Relaxed surfaces of Pb3Re3O11 (Pn-3)

Miller indices refer to the conventional cell with roughly a = 9.6 Å. A slab's termination, or an adsorbate's site, needn't be the most stable one. Unless it was free, the lattice is the bulk crystal's, which may come from another functional.

A (111) slab (88 O, 24 Pb and 24 Re atoms), relaxed in r2SCAN:
136
Lattice="13.5589 0 0 6.7794 11.7423 0 0 0 26.5119" pbc="T T F"
O 13.559 7.828 6.749
O 3.327 0.795 7.117
O 11.207 2.484 7.117
O 5.804 8.463 7.117
Pb 11.847 6.831 7.765
Pb 15.278 6.844 7.765
Pb 13.551 9.809 7.765
O 4.87 2.767 8.484
O 8.728 2.834 8.484
O 6.74 6.141 8.484
Re 3.947 1.211 8.641
Re 10.537 2.813 8.641
Re 5.854 7.719 8.641
O 9.103 0.139 8.8
O 2.348 3.79 8.8
O 8.887 7.814 8.8
O 13.585 6.098 9.05
O 12.047 8.671 9.05
O 15.044 8.716 9.05
O 11.156 4.312 9.413
O 17.805 7.506 9.413
O 11.715 11.667 9.413
Pb 0 0 9.499
O 2.525 1.37 9.757
O 11.11 1.501 9.757
O 6.704 8.871 9.757
Re 8.945 1.384 9.991
Re 3.505 3.303 9.991
Re 7.888 7.055 9.991
O 7.088 1.427 10.221
O 4.472 4.891 10.221
O 8.779 5.424 10.221
Pb 13.777 4.024 10.454
Pb 10.155 9.541 10.454
Pb 16.744 9.919 10.454
Pb 13.559 7.828 10.663
Pb 6.779 3.914 10.813
O 13.624 1.691 10.992
O 11.268 6.455 11.015
O 15.894 6.531 11.015
O 13.515 10.499 11.015
O 8.212 10.84 10.992
O 18.841 10.953 10.992
O 4.694 2.147 11.052
O 9.353 2.992 11.052
O 6.292 6.604 11.052
Re 5.796 0.415 11.293
Re 10.302 4.812 11.293
Re 4.241 6.516 11.293
O 8.971 0.276 11.551
O 2.533 3.835 11.551
O 8.834 7.632 11.551
O 11.777 4.019 12.19
O 17.749 8.19 12.19
O 11.151 11.276 12.19
Pb 1.802 0.966 12.374
Pb 11.822 1.078 12.374
Pb 6.715 9.699 12.374
O 14.128 5.33 12.695
Re 16.096 5.53 12.684
Re 10.3 6.78 12.684
O 11.111 8.585 12.695
O 15.438 9.57 12.695
Re 14.281 11.175 12.684
O 6.567 1.143 12.912
O 9.286 5.116 12.912
O 4.486 5.484 12.912
O 6.779 3.914 13.04
O 0 0 13.472
O 13.771 2.771 13.6
O 9.073 10.173 13.6
O 17.832 10.541 13.6
Re 12.837 4.482 13.828
O 11.68 6.087 13.816
O 16.006 7.072 13.816
Re 16.818 8.876 13.828
Re 11.022 10.126 13.828
O 12.99 10.326 13.816
Pb 8.517 2.837 14.138
Pb 4.978 2.948 14.138
Pb 6.844 5.957 14.138
O 15.967 4.38 14.322
O 9.369 7.467 14.322
O 15.341 11.637 14.322
O 4.247 0.079 14.961
O 11.367 3.638 14.961
O 4.725 8.025 14.961
Re 14.543 3.499 15.219
Re 9.318 9.141 15.219
Re 16.816 10.845 15.219
O 10.986 0.923 15.459
O 2.086 1.767 15.459
O 6.714 2.223 15.52
O 8.277 4.704 15.52
O 5.347 4.816 15.52
O 13.602 5.157 15.497
O 7.267 9.053 15.459
O 11.224 9.126 15.497
O 15.85 9.201 15.497
Pb 0 0 15.699
Pb 13.559 7.828 15.849
Pb 10.374 5.737 16.058
Pb 16.962 6.115 16.058
Pb 13.34 11.632 16.058
O 13.251 2.487 16.291
O 18.339 10.232 16.291
O 9.087 10.766 16.291
Re 3.274 0.611 16.521
Re 11.393 2.53 16.521
Re 5.671 8.601 16.521
O 9.229 2.413 16.755
O 4.255 2.544 16.755
O 6.855 6.786 16.755
Pb 6.779 3.914 17.013
O 15.403 3.989 17.099
O 9.312 8.151 17.099
O 15.962 11.344 17.099
O 12.073 6.94 17.462
O 15.071 6.986 17.462
O 13.532 9.559 17.462
O 4.431 0.124 17.712
O 11.236 3.775 17.712
O 4.672 7.843 17.712
Re 9.801 1.101 17.871
Re 2.832 2.704 17.871
Re 7.705 7.938 17.871
O 1.909 1.147 18.028
O 11.61 1.08 18.028
O 6.819 9.515 18.028
Pb 13.566 5.847 18.747
Pb 11.84 8.812 18.747
Pb 15.271 8.825 18.747
O 9.131 1.43 19.394
O 3.452 3.119 19.394
O 7.755 7.193 19.394
O 13.559 7.828 19.763
